Relaxed structures: Pmc21 AlInN2(010) [wurtzite (10-10)] on Fm-3m CaTe(100)

6 cells of AlInN2(010) on 5 of CaTe(100), with [100] along [001]; the film is strained by −1.3% and −3.3% in the plane and +1.8% along its normal. The learned potential PET-MAD placed the film on the substrate, for up to three pairs of terminations. DFT then relaxed up to 6 Å on each side of the interface, with the rest of the substrate held and the rest of the film rigid, and the same atoms of each slab alone.

The interface (48 Al, 30 Ca, 48 In, 96 N and 30 Te atoms), relaxed in r2SCAN+rVV10:
252
Lattice="4.497 4.497 0 -13.491 8.994 0 0 0 53.76" pbc="T T F"
Te -4.494 4.496 6.873
Te 0.003 4.496 6.873
Te -13.488 8.993 6.873
Te -8.991 8.993 6.873
Te -4.494 8.993 6.873
Ca -2.244 2.248 7.038
Ca -6.741 6.745 7.038
Ca -2.244 6.745 7.038
Ca -11.238 11.242 7.038
Ca -6.741 11.242 7.038
Te -2.246 2.25 10.131
Te 2.251 2.25 10.131
Ca -4.49 4.5 10.079
Ca 0.007 4.5 10.079
Te -6.743 6.747 10.131
Te -2.246 6.747 10.131
Ca -13.484 8.997 10.079
Ca -8.987 8.997 10.079
Ca -4.49 8.997 10.079
Te -6.743 11.244 10.131
Te 0 0 13.284
Ca -2.248 2.249 13.284
Ca 2.248 2.248 13.284
Te -4.497 4.497 13.284
Te 0 4.497 13.284
Ca -6.745 6.746 13.284
Ca -2.248 6.746 13.284
Te -8.994 8.994 13.284
Te -4.497 8.994 13.284
Ca -6.745 11.243 13.284
Ca 0 0 16.464
Te -2.248 2.249 16.464
Te 2.248 2.248 16.464
Ca -4.497 4.497 16.464
Ca 0 4.497 16.464
Te -6.745 6.746 16.464
Te -2.248 6.746 16.464
Ca -8.994 8.994 16.464
Ca -4.497 8.994 16.464
Te -6.745 11.243 16.464
Ca -6.76 6.753 19.53
Ca -11.202 11.194 19.544
Te -0.081 0.073 19.628
Ca -2.315 2.307 19.607
Ca -2.138 6.629 19.585
Te 0.08 4.41 19.695
Te -4.542 4.536 19.657
Te -8.961 8.952 19.688
Te -4.499 8.989 19.678
Ca -6.84 11.328 19.755
Ca -4.113 8.602 22.64
Te -1.931 6.419 22.681
Te -11.022 11.005 22.659
Ca -0.293 0.277 22.805
Te -2.426 2.412 22.85
Te -6.708 6.701 22.755
Te -7.091 11.569 22.943
Ca -4.585 4.574 23.083
Ca -8.88 8.859 23.21
Ca 0.402 4.079 23.291
N -0.874 0.832 25.487
In -3.218 3.176 25.548
N 1.159 3.296 25.51
N -4.727 4.685 25.496
N -8.526 8.484 25.536
In -7.041 6.998 25.581
In -10.831 10.79 25.568
In -8.359 12.813 25.587
In -1.182 5.636 25.747
N -2.649 7.101 25.767
N -6.181 10.635 25.826
In -4.748 9.2 25.918
Al -0.213 2.395 26.403
Al 2.061 4.668 26.404
Al -4.028 6.147 26.506
Al -9.919 7.688 26.518
Al -1.693 8.481 26.504
Al -7.731 9.877 26.52
N -1.533 3.743 26.658
N 0.712 5.987 26.657
N -11.228 9.02 26.692
N -9.062 11.186 26.693
N -7.462 5.32 26.771
N -5.365 7.418 26.774
N 0.328 1.879 28.165
N 2.575 4.126 28.165
N -3.411 5.583 28.218
N -1.13 7.865 28.217
N -9.388 7.147 28.265
N -7.19 9.345 28.266
Al -2.092 4.277 28.397
Al 0.177 6.546 28.396
Al -11.851 9.565 28.38
Al -9.607 11.809 28.381
Al -8.081 5.839 28.466
Al -5.882 8.038 28.467
N -2.84 2.797 29.303
In 0.921 3.533 29.346
N -0.61 5.065 29.291
In -2.822 7.275 29.345
N -4.359 8.813 29.299
N -10.386 10.344 29.305
N -8.118 12.573 29.288
In -1.313 1.27 29.355
In -5.067 5.022 29.391
N -6.589 6.545 29.353
In -8.866 8.822 29.41
In -6.587 11.041 29.366
In -3.213 3.172 31.398
In -0.964 5.42 31.398
In -6.96 6.919 31.398
In -4.712 9.168 31.398
In -10.708 10.667 31.398
In -8.459 12.915 31.398
N -0.995 0.946 31.483
N 1.254 3.195 31.483
N -4.742 4.694 31.483
N -2.494 6.942 31.483
N -8.49 8.441 31.483
N -6.241 10.69 31.483
Al -0.232 2.434 32.393
Al 2.017 4.682 32.393
Al -3.979 6.181 32.393
Al -9.975 7.68 32.393
Al -1.731 8.43 32.393
Al -7.727 9.929 32.393
N -1.545 3.757 32.558
N -7.541 5.256 32.558
N 0.704 6.005 32.558
N -5.292 7.504 32.558
N -11.288 9.003 32.558
N -9.04 11.252 32.558
N 0.33 1.881 34.087
N 2.578 4.13 34.087
N -3.418 5.629 34.087
N -9.414 7.128 34.087
N -1.169 7.877 34.087
N -7.165 9.376 34.087
Al -2.105 4.308 34.254
Al -8.101 5.806 34.254
Al 0.144 6.556 34.254
Al -5.852 8.055 34.254
Al -11.848 9.554 34.254
Al -9.6 11.802 34.254
In -1.338 1.296 35.249
N -2.867 2.819 35.164
In 0.911 3.544 35.249
In -5.085 5.043 35.249
N -0.619 5.067 35.164
N -6.615 6.566 35.164
In -2.837 7.292 35.249
In -8.833 8.791 35.249
N -4.366 8.815 35.164
N -10.362 10.314 35.164
In -6.584 11.039 35.249
N -8.114 12.562 35.164
N -0.995 0.946 37.349
In -3.213 3.172 37.265
N 1.254 3.195 37.349
N -4.742 4.694 37.349
In -0.964 5.42 37.265
In -6.96 6.919 37.265
N -2.494 6.942 37.349
N -8.49 8.441 37.349
In -4.712 9.168 37.265
In -10.708 10.667 37.265
N -6.241 10.69 37.349
In -8.459 12.915 37.265
Al -0.232 2.434 38.26
Al 2.017 4.682 38.26
Al -3.979 6.181 38.26
Al -9.975 7.68 38.26
Al -1.731 8.43 38.26
Al -7.727 9.929 38.26
N -1.545 3.757 38.424
N -7.541 5.256 38.424
N 0.704 6.005 38.424
N -5.292 7.504 38.424
N -11.288 9.003 38.424
N -9.04 11.252 38.424
N 0.33 1.881 39.954
N 2.578 4.13 39.954
N -3.418 5.629 39.954
N -9.414 7.128 39.954
N -1.169 7.877 39.954
N -7.165 9.376 39.954
Al -2.105 4.308 40.12
Al -8.101 5.806 40.12
Al 0.144 6.556 40.12
Al -5.852 8.055 40.12
Al -11.848 9.554 40.12
Al -9.6 11.802 40.12
N -2.867 2.819 41.031
N -0.619 5.067 41.031
N -6.615 6.566 41.031
N -4.366 8.815 41.031
N -10.362 10.314 41.031
N -8.114 12.562 41.031
In -1.338 1.296 41.116
In 0.911 3.544 41.116
In -5.085 5.043 41.116
In -2.837 7.292 41.116
In -8.833 8.791 41.116
In -6.584 11.039 41.116
In -3.203 3.16 43.135
In -0.954 5.408 43.135
In -6.95 6.907 43.135
In -4.702 9.156 43.135
In -10.698 10.655 43.135
In -8.449 12.903 43.135
N -0.983 0.941 43.199
N 1.266 3.189 43.199
N -4.73 4.688 43.199
N -2.482 6.937 43.199
N -8.478 8.436 43.199
N -6.229 10.684 43.199
Al -0.227 2.434 44.069
Al 2.021 4.683 44.069
Al -3.975 6.182 44.069
Al -9.971 7.681 44.069
Al -1.726 8.43 44.069
Al -7.722 9.929 44.069
N -1.537 3.743 44.293
N -7.533 5.242 44.293
N 0.711 5.992 44.293
N -5.285 7.491 44.293
N -11.281 8.99 44.293
N -9.032 11.238 44.293
N 0.339 1.865 45.794
N 2.587 4.113 45.794
N -3.409 5.612 45.794
N -9.405 7.111 45.794
N -1.16 7.861 45.794
N -7.156 9.36 45.794
Al -2.095 4.301 46.051
Al -8.091 5.8 46.051
Al 0.154 6.55 46.051
Al -5.842 8.049 46.051
Al -11.838 9.548 46.051
Al -9.59 11.796 46.051
In -1.459 1.414 46.758
In 0.79 3.662 46.758
In -5.206 5.161 46.758
In -2.958 7.409 46.758
In -8.954 8.908 46.758
In -6.705 11.157 46.758
N -2.892 2.849 46.903
N -0.643 5.098 46.903
N -6.639 6.597 46.903
N -4.391 8.846 46.903
N -10.387 10.345 46.903
N -8.138 12.593 46.903

The strained slab of Pmc21 AlInN2(010) [wurtzite (10-10)] alone (48 Al, 48 In and 96 N atoms), relaxed in r2SCAN+rVV10:
192
Lattice="4.497 4.497 0 -13.491 8.994 0 0 0 34.56" pbc="T T F"
N -1.014 0.967 6.63
N 1.235 3.216 6.63
N -4.761 4.715 6.63
N -2.512 6.963 6.63
N -8.509 8.462 6.63
N -6.26 10.711 6.63
In -3.321 3.275 6.756
In -1.073 5.524 6.756
In -7.069 7.023 6.756
In -4.82 9.271 6.756
In -10.816 10.77 6.756
In -8.568 13.019 6.756
Al -0.216 2.418 7.471
Al 2.032 4.667 7.471
Al -3.964 6.166 7.471
Al -9.96 7.665 7.471
Al -1.715 8.414 7.471
Al -7.711 9.913 7.471
N -1.528 3.731 7.733
N -7.524 5.23 7.733
N 0.72 5.979 7.733
N -5.276 7.478 7.733
N -11.272 8.977 7.733
N -9.023 11.226 7.733
N 0.342 1.86 9.235
N 2.59 4.109 9.235
N -3.406 5.608 9.235
N -9.402 7.106 9.235
N -1.157 7.856 9.235
N -7.153 9.355 9.235
Al -2.097 4.299 9.453
Al -8.093 5.798 9.453
Al 0.152 6.548 9.453
Al -5.844 8.047 9.453
Al -11.841 9.546 9.453
Al -9.592 11.794 9.453
N -2.853 2.807 10.332
N -0.604 5.055 10.332
N -6.6 6.554 10.332
N -4.352 8.803 10.332
N -10.348 10.302 10.332
N -8.099 12.55 10.332
In -1.323 1.276 10.391
In 0.925 3.525 10.391
In -5.071 5.024 10.391
In -2.822 7.272 10.391
In -8.818 8.771 10.391
In -6.57 11.02 10.391
In -3.206 3.161 12.422
In -0.957 5.41 12.422
In -6.953 6.909 12.422
In -4.705 9.157 12.422
In -10.701 10.656 12.422
In -8.452 12.905 12.422
N -0.988 0.935 12.507
N 1.261 3.184 12.507
N -4.735 4.683 12.507
N -2.487 6.932 12.507
N -8.483 8.431 12.507
N -6.234 10.679 12.507
Al -0.225 2.423 13.417
Al 2.023 4.672 13.417
Al -3.973 6.171 13.417
Al -9.969 7.67 13.417
Al -1.724 8.419 13.417
Al -7.72 9.918 13.417
N -1.538 3.747 13.582
N -7.534 5.245 13.582
N 0.71 5.995 13.582
N -5.286 7.494 13.582
N -11.282 8.993 13.582
N -9.033 11.241 13.582
N 0.337 1.871 15.111
N 2.585 4.119 15.111
N -3.411 5.618 15.111
N -9.407 7.117 15.111
N -1.162 7.867 15.111
N -7.158 9.366 15.111
Al -2.098 4.297 15.278
Al -8.094 5.796 15.278
Al 0.15 6.545 15.278
Al -5.846 8.044 15.278
Al -11.842 9.543 15.278
Al -9.593 11.792 15.278
N -2.86 2.808 16.189
N -0.612 5.057 16.189
N -6.608 6.556 16.189
N -4.359 8.804 16.189
N -10.355 10.303 16.189
N -8.107 12.552 16.189
In -1.331 1.285 16.274
In 0.917 3.534 16.274
In -5.079 5.033 16.274
In -2.83 7.281 16.274
In -8.826 8.78 16.274
In -6.578 11.029 16.274
In -3.206 3.161 18.289
In -0.957 5.41 18.289
In -6.953 6.909 18.289
In -4.705 9.157 18.289
In -10.701 10.656 18.289
In -8.452 12.905 18.289
N -0.988 0.935 18.373
N 1.261 3.184 18.373
N -4.735 4.683 18.373
N -2.487 6.932 18.373
N -8.483 8.431 18.373
N -6.234 10.679 18.373
Al -0.225 2.423 19.284
Al 2.023 4.672 19.284
Al -3.973 6.171 19.284
Al -9.969 7.67 19.284
Al -1.724 8.419 19.284
Al -7.72 9.918 19.284
N -1.538 3.747 19.448
N -7.534 5.245 19.448
N 0.71 5.995 19.448
N -5.286 7.494 19.448
N -11.282 8.993 19.448
N -9.033 11.241 19.448
N 0.337 1.871 20.978
N 2.585 4.119 20.978
N -3.411 5.618 20.978
N -9.407 7.117 20.978
N -1.162 7.867 20.978
N -7.158 9.366 20.978
Al -2.098 4.297 21.144
Al -8.094 5.796 21.144
Al 0.15 6.545 21.144
Al -5.846 8.044 21.144
Al -11.842 9.543 21.144
Al -9.593 11.792 21.144
In -1.331 1.285 22.14
N -2.86 2.808 22.055
In 0.917 3.534 22.14
In -5.079 5.033 22.14
N -0.612 5.057 22.055
N -6.608 6.556 22.055
In -2.83 7.281 22.14
In -8.826 8.78 22.14
N -4.359 8.804 22.055
N -10.355 10.303 22.055
In -6.578 11.029 22.14
N -8.107 12.552 22.055
N -0.976 0.93 24.223
In -3.196 3.149 24.159
N 1.273 3.179 24.223
N -4.723 4.678 24.223
In -0.947 5.398 24.159
In -6.943 6.897 24.159
N -2.475 6.926 24.223
N -8.471 8.425 24.223
In -4.695 9.145 24.159
In -10.691 10.644 24.159
N -6.222 10.674 24.223
In -8.442 12.893 24.159
Al -0.22 2.424 25.093
Al 2.028 4.672 25.093
Al -3.968 6.171 25.093
Al -9.964 7.67 25.093
Al -1.719 8.42 25.093
Al -7.715 9.919 25.093
N -1.53 3.733 25.317
N -7.526 5.232 25.317
N 0.718 5.981 25.317
N -5.278 7.48 25.317
N -11.274 8.979 25.317
N -9.025 11.228 25.317
N 0.346 1.854 26.818
N 2.594 4.103 26.818
N -3.402 5.602 26.818
N -9.398 7.101 26.818
N -1.153 7.85 26.818
N -7.149 9.349 26.818
Al -2.088 4.291 27.076
Al -8.084 5.79 27.076
Al 0.161 6.539 27.076
Al -5.835 8.038 27.076
Al -11.831 9.537 27.076
Al -9.583 11.786 27.076
In -1.452 1.403 27.782
In 0.797 3.651 27.782
In -5.199 5.15 27.782
In -2.951 7.399 27.782
In -8.947 8.898 27.782
In -6.698 11.146 27.782
N -2.885 2.839 27.927
N -0.636 5.088 27.927
N -6.632 6.587 27.927
N -4.384 8.835 27.927
N -10.38 10.334 27.927
N -8.131 12.583 27.927
